Relaxed structures from a DFT study of these cases:
- tetrakis(dimethylamido)molybdenum adsorbed on a full inhibitor layer of acetylacetone (enol) (bound by Hacac → C5H7O2* + ½ H2; 2.7 per nm²) on bare W(110)
- the reaction Mo(NMe2)4 → C8H23MoN4* + H* (by C-H scission; Mo(NMe2)4 = tetrakis(dimethylamido)molybdenum) at a full inhibitor layer of acetylacetone (enol) (bound by Hacac → C5H7O2* + ½ H2; 2.7 per nm²) on bare W(110)
- the reaction [C5H7O2]* + Mo(NMe2)4 → NMe2* + [C5H7O2]Mo(NMe2)3* (Mo(NMe2)4 = tetrakis(dimethylamido)molybdenum) at a full inhibitor layer of acetylacetone (enol) (bound by Hacac → C5H7O2* + ½ H2; 2.7 per nm²) on bare W(110)
- the reaction Mo(NMe2)4 → Mo(NMe2)3* + NMe2* (Mo(NMe2)4 = tetrakis(dimethylamido)molybdenum) at a full inhibitor layer of acetylacetone (enol) (bound by Hacac → C5H7O2* + ½ H2; 2.7 per nm²) on bare W(110)
- tetrakis(dimethylamido)molybdenum adsorbed on a full inhibitor layer of acetylacetone (enol) (bound by Hacac → C5H7O2* + ½ H2; 2.7 per nm²), less one molecule per cell, on bare W(110)
- the reaction Mo(NMe2)4 → C8H23MoN4* + H* (by C-H scission; Mo(NMe2)4 = tetrakis(dimethylamido)molybdenum) at a full inhibitor layer of acetylacetone (enol) (bound by Hacac → C5H7O2* + ½ H2; 2.7 per nm²), less one molecule per cell, on bare W(110)
- the reaction Mo(NMe2)4 → Mo(NMe2)3* + NMe2* (Mo(NMe2)4 = tetrakis(dimethylamido)molybdenum) at a full inhibitor layer of acetylacetone (enol) (bound by Hacac → C5H7O2* + ½ H2; 2.7 per nm²), less one molecule per cell, on bare W(110)
- the reaction [C5H7O2]* + Mo(NMe2)4 → NMe2* + [C5H7O2]Mo(NMe2)3* (Mo(NMe2)4 = tetrakis(dimethylamido)molybdenum) at a full inhibitor layer of acetylacetone (enol) (bound by Hacac → C5H7O2* + ½ H2; 2.7 per nm²), less one molecule per cell, on bare W(110)

They can include metastable forms and reference structures, such as a clean host or a free molecule. Learned potentials proposed many of the starting structures, and made any amorphous part.

A slab (C15H21O6W84), relaxed in r2SCAN+rVV10 with the first 42 atoms held:
126
Lattice="12.9382 0 0 -5.9863 11.47 0 0 0 25" pbc="T T F"
W 3.862 0.273 6
W 11.586 0.819 6
W 6.373 1.365 6
W 1.159 1.912 6
W 8.883 2.458 6
W 3.669 3.004 6
W -1.545 3.55 6
W 6.179 4.096 6
W 0.965 4.643 6
W 8.69 5.189 6
W 3.476 5.735 6
W -1.738 6.281 6
W 5.986 6.827 6
W 0.772 7.374 6
W 8.497 7.92 6
W 3.283 8.466 6
W -1.931 9.012 6
W 5.793 9.558 6
W 0.579 10.104 6
W -4.635 10.651 6
W 3.09 11.197 6
W 0 0 8.235
W 7.724 0.546 8.235
W 2.51 1.092 8.235
W 10.235 1.639 8.235
W 5.021 2.185 8.235
W -0.193 2.731 8.235
W 7.531 3.277 8.235
W 2.317 3.823 8.235
W 10.042 4.37 8.235
W 4.828 4.916 8.235
W -0.386 5.462 8.235
W 7.338 6.008 8.235
W 2.124 6.554 8.235
W -3.09 7.101 8.235
W 4.635 7.647 8.235
W -0.579 8.193 8.235
W 7.145 8.739 8.235
W 1.931 9.285 8.235
W -3.283 9.832 8.235
W 4.441 10.378 8.235
W -0.772 10.924 8.235
W 11.589 0.83 10.448
W 3.648 2.997 10.444
W 8.668 5.198 10.444
W 3.843 0.273 10.463
W 6.373 1.351 10.505
W 1.145 1.878 10.497
W 8.862 2.468 10.461
W -1.537 3.536 10.516
W 6.161 4.08 10.482
W 0.959 4.629 10.476
W 3.474 5.729 10.461
W -1.749 6.256 10.481
W 5.987 6.827 10.469
W 0.775 7.367 10.469
W 8.504 7.926 10.511
W 3.279 8.453 10.452
W -1.918 8.988 10.452
W 5.782 9.568 10.451
W 0.602 10.109 10.485
W -4.643 10.625 10.526
W 3.096 11.195 10.458
W 4.427 10.311 12.545
W 2.551 1.097 12.628
W 7.545 3.292 12.638
W 2.364 3.804 12.601
W 4.829 4.933 12.624
W 7.298 5.971 12.619
W 2.113 6.527 12.621
W 4.596 7.628 12.623
W -0.569 8.127 12.589
W -0.81 10.857 12.642
W 7.834 0.549 12.722
W 10.197 1.598 12.663
W 4.976 2.139 12.742
W -0.115 2.786 12.735
W 9.962 4.381 12.682
W -0.326 5.467 12.675
W -3.127 7.091 12.689
W 7.014 8.72 12.721
W 1.919 9.246 12.703
W -3.159 9.8 12.706
W 6.905 11.402 12.823
O 11.986 1.501 14.142
O 7.289 1.957 14.229
O -3.523 11.209 14.243
O -0.626 4.184 14.3
O -3.564 8.481 14.302
O 1.363 10.67 14.254
C 5.373 0.565 14.747
C 10.691 1.645 14.735
C 5.925 1.927 14.702
C 10.214 3.015 14.734
C -1.999 4.282 14.685
C 7.998 8.543 14.675
C 0.002 10.721 14.687
C -4.862 11.209 14.714
C 7.428 9.895 14.788
H 9.259 3.09 15.247
H 4.417 0.519 15.262
H 7.904 6.539 15.433
H 0.004 8.698 15.397
H 6.544 9.899 15.418
H 4.628 11.135 15.532
H -1.786 6.214 15.599
H 1.285 1.661 15.665
H 6.088 3.811 15.699
C -0.33 9.69 15.725
C 10.349 0.686 15.825
C 7.655 7.556 15.757
C 1.029 0.63 15.923
C 5.751 2.794 15.916
C -2.158 5.217 15.852
H -1.408 9.652 15.886
H 9.269 0.706 15.983
H 6.588 7.586 15.977
H 9.728 5.302 16.126
H 4.696 2.841 16.189
H 0.03 0.62 16.352
H 1.733 0.271 16.683
H -1.599 4.842 16.718
H 8.22 7.775 16.672
H 0.168 9.919 16.676
H 10.844 0.932 16.772
H 6.318 2.4 16.77

A slab (C15H21O6W84), relaxed in r2SCAN+rVV10 with the first 42 atoms held:
126
Lattice="12.9382 0 0 -5.9863 11.47 0 0 0 25" pbc="T T F"
W 3.862 0.273 6
W 11.586 0.819 6
W 6.373 1.365 6
W 1.159 1.912 6
W 8.883 2.458 6
W 3.669 3.004 6
W -1.545 3.55 6
W 6.179 4.096 6
W 0.965 4.643 6
W 8.69 5.189 6
W 3.476 5.735 6
W -1.738 6.281 6
W 5.986 6.827 6
W 0.772 7.374 6
W 8.497 7.92 6
W 3.283 8.466 6
W -1.931 9.012 6
W 5.793 9.558 6
W 0.579 10.104 6
W -4.635 10.651 6
W 3.09 11.197 6
W 0 0 8.235
W 7.724 0.546 8.235
W 2.51 1.092 8.235
W 10.235 1.639 8.235
W 5.021 2.185 8.235
W -0.193 2.731 8.235
W 7.531 3.277 8.235
W 2.317 3.823 8.235
W 10.042 4.37 8.235
W 4.828 4.916 8.235
W -0.386 5.462 8.235
W 7.338 6.008 8.235
W 2.124 6.554 8.235
W -3.09 7.101 8.235
W 4.635 7.647 8.235
W -0.579 8.193 8.235
W 7.145 8.739 8.235
W 1.931 9.285 8.235
W -3.283 9.832 8.235
W 4.441 10.378 8.235
W -0.772 10.924 8.235
W 11.59 0.829 10.447
W 3.648 2.997 10.443
W 8.668 5.198 10.444
W 3.842 0.272 10.463
W 6.374 1.351 10.507
W 1.145 1.878 10.496
W 8.862 2.468 10.461
W -1.538 3.537 10.515
W 6.161 4.08 10.482
W 0.959 4.631 10.476
W 3.475 5.729 10.462
W -1.749 6.257 10.48
W 5.987 6.827 10.47
W 0.775 7.367 10.469
W 8.504 7.926 10.51
W 3.278 8.452 10.453
W -1.919 8.988 10.454
W 5.782 9.568 10.451
W 0.602 10.11 10.484
W -4.643 10.624 10.527
W 3.096 11.196 10.458
W 4.429 10.31 12.545
W 2.548 1.097 12.628
W 7.546 3.289 12.641
W 2.363 3.805 12.598
W 4.827 4.932 12.628
W 7.296 5.969 12.619
W 2.114 6.528 12.623
W 4.596 7.626 12.623
W -0.567 8.128 12.59
W -0.808 10.858 12.643
W 7.835 0.548 12.723
W 10.201 1.597 12.663
W 4.976 2.14 12.737
W -0.115 2.789 12.734
W 9.964 4.382 12.676
W -0.327 5.463 12.676
W -3.129 7.093 12.69
W 7.014 8.721 12.721
W 1.919 9.245 12.701
W -3.158 9.801 12.709
W 6.905 11.402 12.827
O 11.982 1.5 14.136
O 7.299 1.958 14.236
O -3.521 11.21 14.245
O -0.612 4.181 14.306
O -3.564 8.481 14.303
O 1.365 10.669 14.255
C 5.376 0.57 14.74
C 10.688 1.648 14.734
C 5.932 1.931 14.697
C 10.218 3.022 14.73
C -1.987 4.284 14.68
C 7.998 8.545 14.677
C 0.003 10.723 14.684
C -4.86 11.21 14.719
C 7.433 9.896 14.795
H 9.264 3.102 15.244
H 4.421 0.526 15.258
H 7.89 6.536 15.423
H 0.003 8.706 15.411
H 6.547 9.902 15.423
H 4.629 11.143 15.542
H -1.77 6.219 15.583
H 1.28 1.666 15.665
H 6.093 3.813 15.695
C -0.327 9.701 15.731
C 10.349 0.695 15.831
C -2.153 5.228 15.839
C 7.651 7.553 15.753
C 1.03 0.634 15.926
C 5.751 2.797 15.91
H -1.405 9.667 15.895
H 9.27 0.715 15.989
H 6.584 7.591 15.976
H 9.731 5.323 16.1
H 4.694 2.848 16.175
H 0.032 0.619 16.356
H 1.738 0.282 16.685
H -1.607 4.855 16.714
H 8.22 7.763 16.668
H 0.174 9.937 16.678
H 10.845 0.946 16.776
H 6.31 2.402 16.768

A slab (C23H45MoN4O6W84), relaxed in r2SCAN+rVV10 with the first 42 atoms held:
163
Lattice="12.9382 0 0 -5.9863 11.47 0 0 0 27.5" pbc="T T F"
W 3.862 0.273 6
W 11.586 0.819 6
W 6.373 1.365 6
W 1.159 1.912 6
W 8.883 2.458 6
W 3.669 3.004 6
W -1.545 3.55 6
W 6.179 4.096 6
W 0.965 4.643 6
W 8.69 5.189 6
W 3.476 5.735 6
W -1.738 6.281 6
W 5.986 6.827 6
W 0.772 7.374 6
W 8.497 7.92 6
W 3.283 8.466 6
W -1.931 9.012 6
W 5.793 9.558 6
W 0.579 10.104 6
W -4.635 10.651 6
W 3.09 11.197 6
W 0 0 8.235
W 7.724 0.546 8.235
W 2.51 1.092 8.235
W 10.235 1.639 8.235
W 5.021 2.185 8.235
W -0.193 2.731 8.235
W 7.531 3.277 8.235
W 2.317 3.823 8.235
W 10.042 4.37 8.235
W 4.828 4.916 8.235
W -0.386 5.462 8.235
W 7.338 6.008 8.235
W 2.124 6.554 8.235
W -3.09 7.101 8.235
W 4.635 7.647 8.235
W -0.579 8.193 8.235
W 7.145 8.739 8.235
W 1.931 9.285 8.235
W -3.283 9.832 8.235
W 4.441 10.378 8.235
W -0.772 10.924 8.235
W 3.644 3 10.437
W 8.665 5.2 10.439
W -1.915 8.992 10.446
W 3.839 0.276 10.455
W 11.589 0.828 10.459
W 6.374 1.357 10.501
W 1.144 1.88 10.493
W 8.859 2.468 10.472
W -1.539 3.536 10.507
W 6.16 4.09 10.482
W 0.96 4.634 10.466
W 3.49 5.744 10.476
W -1.754 6.258 10.466
W 5.991 6.832 10.475
W 0.777 7.369 10.463
W 8.505 7.928 10.507
W 3.287 8.453 10.482
W 5.779 9.557 10.458
W 0.604 10.119 10.476
W -4.64 10.631 10.522
W 3.095 11.197 10.466
W 4.44 10.334 12.549
W 2.568 1.092 12.63
W 7.54 3.286 12.645
W 2.354 3.792 12.597
W 4.852 4.933 12.628
W 7.304 5.98 12.615
W 2.079 6.552 12.638
W -0.591 8.133 12.555
W -0.781 10.873 12.621
W 7.854 0.536 12.742
W 10.214 1.61 12.691
W 4.998 2.128 12.7
W -0.111 2.804 12.716
W 9.975 4.386 12.658
W -0.343 5.466 12.667
W -3.122 7.096 12.681
W 7.041 8.736 12.709
W 1.906 9.266 12.703
W -3.132 9.801 12.697
W 4.647 7.655 12.798
W 6.933 11.417 12.82
H 3.17 5.127 13.675
O 12.032 1.544 14.155
O 7.413 1.978 14.269
O -0.541 4.224 14.337
O -3.485 8.492 14.311
O -3.441 11.224 14.253
O 1.442 10.727 14.36
C 2.51 7.706 14.547
C 6.03 1.985 14.648
C -1.924 4.349 14.65
C 8.074 8.555 14.643
C 5.428 0.646 14.704
C 10.252 3.093 14.657
C 7.496 9.91 14.735
C 0.052 10.793 14.661
C -4.792 11.228 14.688
C 10.737 1.715 14.751
H 2.034 6.733 14.869
H 3.89 9.889 14.95
N 3.916 7.767 14.976
H 1.909 8.486 15.035
H 4.473 0.629 15.224
H 9.306 3.178 15.187
H 1.692 4.745 15.404
H 8.005 6.566 15.427
H -0.184 8.771 15.361
H 6.635 9.927 15.392
H 2.636 3.278 15.638
H 6.235 3.876 15.586
H -1.751 6.276 15.589
C 4.142 9.059 15.636
H 1.254 1.658 15.683
C 7.728 7.582 15.729
C -0.381 9.796 15.697
C 5.824 2.891 15.826
C -2.119 5.272 15.822
C 1.079 0.61 15.923
H 6.657 7.582 15.93
H -1.454 9.874 15.873
H 4.941 11.419 15.924
C 10.488 0.941 16.002
H 4.762 3.019 16.031
H 5.175 9.142 15.959
H 9.412 0.83 16.148
H 9.761 5.346 16.075
C 2.143 4.109 16.166
H 0.099 0.525 16.384
H 0.579 6.953 16.413
H 3.473 9.198 16.507
H 1.835 0.282 16.648
H 0.158 9.96 16.641
H 6.322 2.5 16.726
H -1.576 4.891 16.697
H 8.276 7.827 16.651
H 1.328 3.69 16.768
Mo 3.488 6.722 16.777
H 10.915 1.445 16.879
N 3.085 4.844 16.993
H 5.851 4.965 17.389
C 0.671 7.065 17.495
H 7.087 6.186 17.749
H -0.045 7.835 17.81
N 5.075 6.861 17.854
N 2.029 7.415 17.888
C 6.089 5.822 18.013
H 0.364 6.112 17.952
H 3.803 3.171 18.072
C 3.312 4.137 18.25
H 6.41 8.449 18.27
H 4.69 8.819 18.521
C 5.45 8.044 18.617
H 2.361 3.929 18.756
H 3.937 4.724 18.92
H 6.129 5.494 19.06
C 2.107 7.49 19.339
H 3.117 7.726 19.665
H 5.564 7.8 19.682
H 1.433 8.272 19.715
H 1.8 6.546 19.815

A slab (C23H45MoN4O6W84), relaxed in r2SCAN+rVV10 with the first 42 atoms held:
163
Lattice="12.9382 0 0 -5.9863 11.47 0 0 0 27.5" pbc="T T F"
W 3.862 0.273 6
W 11.586 0.819 6
W 6.373 1.365 6
W 1.159 1.912 6
W 8.883 2.458 6
W 3.669 3.004 6
W -1.545 3.55 6
W 6.179 4.096 6
W 0.965 4.643 6
W 8.69 5.189 6
W 3.476 5.735 6
W -1.738 6.281 6
W 5.986 6.827 6
W 0.772 7.374 6
W 8.497 7.92 6
W 3.283 8.466 6
W -1.931 9.012 6
W 5.793 9.558 6
W 0.579 10.104 6
W -4.635 10.651 6
W 3.09 11.197 6
W 0 0 8.235
W 7.724 0.546 8.235
W 2.51 1.092 8.235
W 10.235 1.639 8.235
W 5.021 2.185 8.235
W -0.193 2.731 8.235
W 7.531 3.277 8.235
W 2.317 3.823 8.235
W 10.042 4.37 8.235
W 4.828 4.916 8.235
W -0.386 5.462 8.235
W 7.338 6.008 8.235
W 2.124 6.554 8.235
W -3.09 7.101 8.235
W 4.635 7.647 8.235
W -0.579 8.193 8.235
W 7.145 8.739 8.235
W 1.931 9.285 8.235
W -3.283 9.832 8.235
W 4.441 10.378 8.235
W -0.772 10.924 8.235
W 3.64 3 10.442
W 8.668 5.196 10.44
W -1.914 8.989 10.449
W 3.838 0.277 10.457
W 11.588 0.827 10.461
W 6.371 1.359 10.506
W 1.142 1.88 10.494
W 8.86 2.465 10.471
W -1.539 3.536 10.51
W 6.159 4.089 10.481
W 0.958 4.63 10.466
W 3.493 5.746 10.474
W -1.754 6.255 10.468
W 5.996 6.833 10.468
W 0.775 7.367 10.461
W 8.508 7.926 10.506
W 3.287 8.453 10.477
W 5.78 9.555 10.459
W 0.601 10.119 10.477
W -4.639 10.63 10.52
W 3.095 11.195 10.463
W 4.44 10.33 12.545
W 2.552 1.063 12.632
W 7.544 3.279 12.649
W 2.348 3.79 12.606
W 4.847 4.945 12.613
W 7.303 5.971 12.61
W 2.083 6.541 12.609
W -0.597 8.132 12.56
W -0.786 10.874 12.625
W 7.847 0.534 12.73
W 10.211 1.604 12.688
W 4.997 2.124 12.728
W -0.108 2.793 12.723
W 9.982 4.382 12.66
W -0.328 5.464 12.669
W -3.121 7.092 12.683
W 7.038 8.725 12.704
W 1.899 9.272 12.693
W -3.14 9.798 12.7
W 4.635 7.624 12.812
W 6.931 11.409 12.822
H 4.022 3.625 13.701
O 12.039 1.533 14.165
O 7.444 1.967 14.281
O -0.548 4.219 14.333
O -3.499 8.48 14.311
O 1.442 10.721 14.349
O -3.448 11.213 14.269
C 2.544 7.682 14.51
C -1.933 4.339 14.649
C 8.06 8.542 14.644
C 5.443 0.643 14.719
C 10.74 1.701 14.749
C 6.064 1.97 14.659
C 10.251 3.078 14.652
C 7.487 9.897 14.74
C 0.054 10.785 14.662
C -4.799 11.212 14.699
H 2.102 6.676 14.798
H 3.895 9.897 14.927
N 3.942 7.774 14.96
H 1.919 8.44 15.003
H 2.034 4.569 15.124
H 9.303 3.157 15.18
H 4.496 0.636 15.254
H 7.983 6.551 15.426
H -0.163 8.765 15.367
H 6.622 9.915 15.39
H 6.247 3.877 15.578
H -1.766 6.261 15.6
C 4.133 9.07 15.623
H 1.189 1.648 15.69
C 7.713 7.568 15.731
C -0.367 9.788 15.702
C 5.869 2.882 15.835
H 2.706 3.071 15.793
C -2.132 5.254 15.826
C 1.059 0.595 15.932
H 6.643 7.576 15.936
H -1.441 9.859 15.882
H 4.939 11.409 15.931
C 10.483 0.93 16.001
H 5.153 9.162 15.981
H 9.406 0.817 16.138
H 4.812 2.983 16.08
C 2.24 4.03 16.057
H 9.747 5.324 16.074
H 0.572 6.813 16.297
H 0.088 0.475 16.406
H 1.276 3.811 16.535
H 3.434 9.203 16.469
H 1.834 0.297 16.649
H 0.175 9.956 16.644
H 6.407 2.507 16.717
H -1.592 4.87 16.702
Mo 3.485 6.69 16.727
H 8.267 7.809 16.65
H 10.902 1.437 16.88
N 3.11 4.803 16.92
H 5.818 4.949 17.397
C 0.637 6.972 17.376
H -0.094 7.746 17.643
H 7.055 6.17 17.747
N 5.045 6.85 17.843
N 1.981 7.353 17.789
H 0.327 6.038 17.866
C 6.056 5.811 18.013
H 3.752 3.16 18.086
C 3.247 4.127 18.208
H 6.371 8.432 18.298
H 4.647 8.809 18.504
H 2.262 3.926 18.649
C 5.401 8.029 18.619
H 3.821 4.732 18.908
H 6.093 5.495 19.065
C 2.02 7.498 19.234
H 3.024 7.736 19.577
H 1.348 8.308 19.55
H 1.686 6.584 19.748
H 5.486 7.783 19.686

A slab (C23H45MoN4O6W84), relaxed in r2SCAN+rVV10 with the first 42 atoms held:
163
Lattice="12.9382 0 0 -5.9863 11.47 0 0 0 27.5" pbc="T T F"
W 3.862 0.273 6
W 11.586 0.819 6
W 6.373 1.365 6
W 1.159 1.912 6
W 8.883 2.458 6
W 3.669 3.004 6
W -1.545 3.55 6
W 6.179 4.096 6
W 0.965 4.643 6
W 8.69 5.189 6
W 3.476 5.735 6
W -1.738 6.281 6
W 5.986 6.827 6
W 0.772 7.374 6
W 8.497 7.92 6
W 3.283 8.466 6
W -1.931 9.012 6
W 5.793 9.558 6
W 0.579 10.104 6
W -4.635 10.651 6
W 3.09 11.197 6
W 0 0 8.235
W 7.724 0.546 8.235
W 2.51 1.092 8.235
W 10.235 1.639 8.235
W 5.021 2.185 8.235
W -0.193 2.731 8.235
W 7.531 3.277 8.235
W 2.317 3.823 8.235
W 10.042 4.37 8.235
W 4.828 4.916 8.235
W -0.386 5.462 8.235
W 7.338 6.008 8.235
W 2.124 6.554 8.235
W -3.09 7.101 8.235
W 4.635 7.647 8.235
W -0.579 8.193 8.235
W 7.145 8.739 8.235
W 1.931 9.285 8.235
W -3.283 9.832 8.235
W 4.441 10.378 8.235
W -0.772 10.924 8.235
W 3.648 2.992 10.43
W 8.668 5.199 10.437
W 0.579 10.117 10.449
W 3.846 0.266 10.477
W 11.577 0.825 10.469
W 6.368 1.341 10.506
W 1.144 1.878 10.49
W 8.858 2.466 10.475
W -1.543 3.536 10.512
W 6.164 4.081 10.475
W 0.957 4.637 10.47
W 3.486 5.738 10.463
W -1.753 6.264 10.471
W 5.999 6.834 10.454
W 0.773 7.368 10.466
W 8.506 7.933 10.502
W 3.278 8.466 10.468
W -1.907 9.007 10.475
W 5.775 9.564 10.466
W -4.642 10.63 10.52
W 3.091 11.197 10.476
W 2.558 1.085 12.629
W 7.544 3.29 12.643
W 2.369 3.794 12.591
W 4.84 4.899 12.581
W 7.313 5.979 12.594
W 2.092 6.444 12.634
W -0.522 8.142 12.572
W 1.923 9.261 12.65
W 4.421 10.351 12.581
W 7.767 0.543 12.719
W 10.195 1.609 12.712
W 4.979 2.136 12.691
W -0.107 2.781 12.707
W 9.989 4.398 12.651
W -0.342 5.449 12.699
W -3.133 7.105 12.682
W 4.647 7.612 12.71
W 7.052 8.731 12.723
W -3.153 9.79 12.671
W -0.663 10.875 12.795
W 6.927 11.395 12.812
O 12.043 1.54 14.145
O -3.454 11.213 14.225
O 7.279 1.963 14.279
O -0.499 4.199 14.349
O -3.517 8.48 14.317
N 3.296 8.809 14.269
H 4.27 6.737 14.359
C 10.261 3.114 14.607
C -1.881 4.357 14.635
H 2.344 6.87 14.604
C 5.916 2.133 14.69
C 3.338 7.443 14.691
C 8.049 8.563 14.678
C -4.798 11.241 14.675
C 5.139 0.902 14.775
C 10.762 1.733 14.767
C 7.48 9.922 14.76
H 4.045 10.704 14.818
C -0.263 11.028 14.983
H 4.149 1.048 15.202
H 9.328 3.204 15.162
C 3.83 9.725 15.276
H 6.231 4.115 15.441
H 6.617 9.946 15.419
H -2.163 9.988 15.37
H 7.931 6.576 15.48
H 1.382 1.684 15.642
H -1.671 6.266 15.595
H -0.705 9.023 15.627
H 4.737 9.322 15.735
C -1.137 10.025 15.713
O 0.987 11.049 15.686
C 5.77 3.175 15.761
C -2.077 5.274 15.812
H 3.533 7.349 15.768
C 7.706 7.603 15.786
C 1.138 0.649 15.9
H 4.711 3.362 15.95
H 9.799 5.382 16.037
H 6.643 7.654 16.025
H 3.076 9.939 16.041
C 10.63 1.131 16.125
H 11.12 0.161 16.193
H 0.165 0.638 16.38
H 9.576 0.994 16.365
H 1.883 0.283 16.619
H 6.24 2.857 16.701
H -1.567 4.87 16.696
H 8.29 7.833 16.688
H -1.202 10.3 16.787
H 11.085 1.785 16.88
H 2.001 7.093 17.345
H -0.404 7.332 17.381
H 4.737 1.17 17.594
Mo 0.959 10.709 17.585
H 3.039 8.474 17.769
H 7.577 1.902 17.874
C 2.132 7.936 18.04
N 0.98 8.818 18.008
C -0.232 8.029 18.212
H -1.103 8.676 18.308
N 8.491 0.074 18.387
H 9.256 2.054 18.376
C 4.658 0.837 18.631
C 8.324 1.509 18.571
H 3.624 0.497 18.797
N -0.384 11.242 18.889
H 2.272 7.505 19.042
H 4.518 11.446 18.981
H -0.142 7.429 19.129
H 3.604 9.935 19.151
C 3.541 11.017 19.246
H 4.827 1.704 19.287
H 7.995 1.745 19.593
C -0.446 10.766 20.259
H 3.355 11.26 20.303
H 0.247 9.937 20.402
H -1.459 10.42 20.51
H 5.798 0.091 20.973

A slab (C23H45MoN4O6W84), relaxed in r2SCAN+rVV10 with the first 42 atoms held:
163
Lattice="12.9382 0 0 -5.9863 11.47 0 0 0 27.5" pbc="T T F"
W 3.862 0.273 6
W 11.586 0.819 6
W 6.373 1.365 6
W 1.159 1.912 6
W 8.883 2.458 6
W 3.669 3.004 6
W -1.545 3.55 6
W 6.179 4.096 6
W 0.965 4.643 6
W 8.69 5.189 6
W 3.476 5.735 6
W -1.738 6.281 6
W 5.986 6.827 6
W 0.772 7.374 6
W 8.497 7.92 6
W 3.283 8.466 6
W -1.931 9.012 6
W 5.793 9.558 6
W 0.579 10.104 6
W -4.635 10.651 6
W 3.09 11.197 6
W 0 0 8.235
W 7.724 0.546 8.235
W 2.51 1.092 8.235
W 10.235 1.639 8.235
W 5.021 2.185 8.235
W -0.193 2.731 8.235
W 7.531 3.277 8.235
W 2.317 3.823 8.235
W 10.042 4.37 8.235
W 4.828 4.916 8.235
W -0.386 5.462 8.235
W 7.338 6.008 8.235
W 2.124 6.554 8.235
W -3.09 7.101 8.235
W 4.635 7.647 8.235
W -0.579 8.193 8.235
W 7.145 8.739 8.235
W 1.931 9.285 8.235
W -3.283 9.832 8.235
W 4.441 10.378 8.235
W -0.772 10.924 8.235
W 3.645 3.002 10.431
W 8.665 5.193 10.448
W 5.788 9.573 10.44
W 3.848 0.266 10.474
W 11.586 0.829 10.452
W 6.363 1.339 10.508
W 1.142 1.877 10.494
W 8.852 2.463 10.474
W -1.543 3.536 10.511
W 6.164 4.083 10.475
W 0.964 4.639 10.471
W 3.478 5.723 10.458
W -1.752 6.258 10.47
W 5.993 6.829 10.459
W 0.78 7.371 10.466
W 8.515 7.926 10.509
W 3.274 8.456 10.463
W -1.905 9.011 10.48
W 0.596 10.119 10.483
W -4.636 10.626 10.52
W 3.084 11.196 10.465
W 2.544 1.093 12.616
W 2.352 3.837 12.587
W 4.83 4.93 12.612
W 7.311 5.955 12.617
W 4.665 7.623 12.585
W -0.563 8.154 12.557
W 4.416 10.323 12.554
W 7.765 0.508 12.722
W 10.187 1.613 12.66
W 4.967 2.156 12.656
W -0.116 2.788 12.719
W 7.545 3.271 12.657
W 9.968 4.374 12.69
W -0.346 5.475 12.652
W 2.101 6.513 12.694
W -3.125 7.09 12.684
W 7.043 8.723 12.709
W 1.972 9.241 12.706
W -3.154 9.81 12.701
W -0.7 10.895 12.831
W 6.903 11.391 12.813
O 11.995 1.493 14.109
O -3.592 11.229 14.211
O 7.306 1.962 14.304
O -0.638 4.191 14.291
O -3.552 8.476 14.303
N 2.12 7.842 14.431
C 5.104 0.99 14.744
C 10.713 1.613 14.722
C 5.937 2.188 14.656
C -2.012 4.257 14.689
H 4.257 8.018 14.719
C 8.012 8.527 14.674
C -4.916 11.198 14.721
C 10.227 2.973 14.753
H 0.036 7.673 14.84
C 7.422 9.864 14.801
C -0.376 11.092 15.047
H 4.116 1.194 15.153
H 9.27 3.035 15.262
C 3.31 7.928 15.287
H 6.322 4.165 15.393
H 7.931 6.508 15.402
C 1.001 7.67 15.369
H 6.533 9.846 15.426
H 4.715 11.06 15.353
H -2.353 10.288 15.527
H -1.861 6.195 15.609
C 10.376 0.569 15.727
H 1.225 1.652 15.667
C 5.775 3.265 15.694
C 7.677 7.519 15.741
H 4.719 3.531 15.783
O 0.88 11.108 15.756
H 9.295 0.52 15.85
C 0.99 0.617 15.932
C -2.182 5.182 15.864
H 1.063 6.701 15.884
H 3.394 7.04 15.927
H 3.27 8.832 15.911
H -1.02 9.212 15.917
C -1.333 10.253 15.885
H 6.61 7.539 15.968
H 1.001 8.481 16.104
H 9.707 5.223 16.16
H -0.001 0.594 16.38
H 1.714 0.271 16.68
H 10.834 0.743 16.709
H 6.131 2.952 16.683
H -1.59 4.826 16.719
H 8.245 7.728 16.659
H -1.359 10.647 16.918
H 8.008 2.262 17.016
H 4.487 1.552 17.379
Mo 0.888 11.179 17.675
H 9.582 2.358 17.794
C 8.535 2.065 17.952
H -0.303 7.75 18.043
H 2.161 7.677 18.063
N 8.438 0.656 18.3
H 3.067 9.186 18.262
N 0.983 9.399 18.421
C 4.487 1.405 18.458
C 2.2 8.627 18.612
H 3.487 1.052 18.749
H 8.12 2.713 18.738
C -0.187 8.591 18.742
H -1.092 9.196 18.703
N 5.494 0.439 18.84
H 4.644 2.381 18.942
H 10.325 0.479 19.22
C 9.259 0.346 19.454
H 2.345 8.384 19.675
H -0.093 8.167 19.751
H 3.117 10.789 19.777
C 5.471 0.178 20.269
H 9.026 1.011 20.299
H 0.237 10.905 20.535
H -1.5 11.27 20.582
H 5.669 1.091 20.846
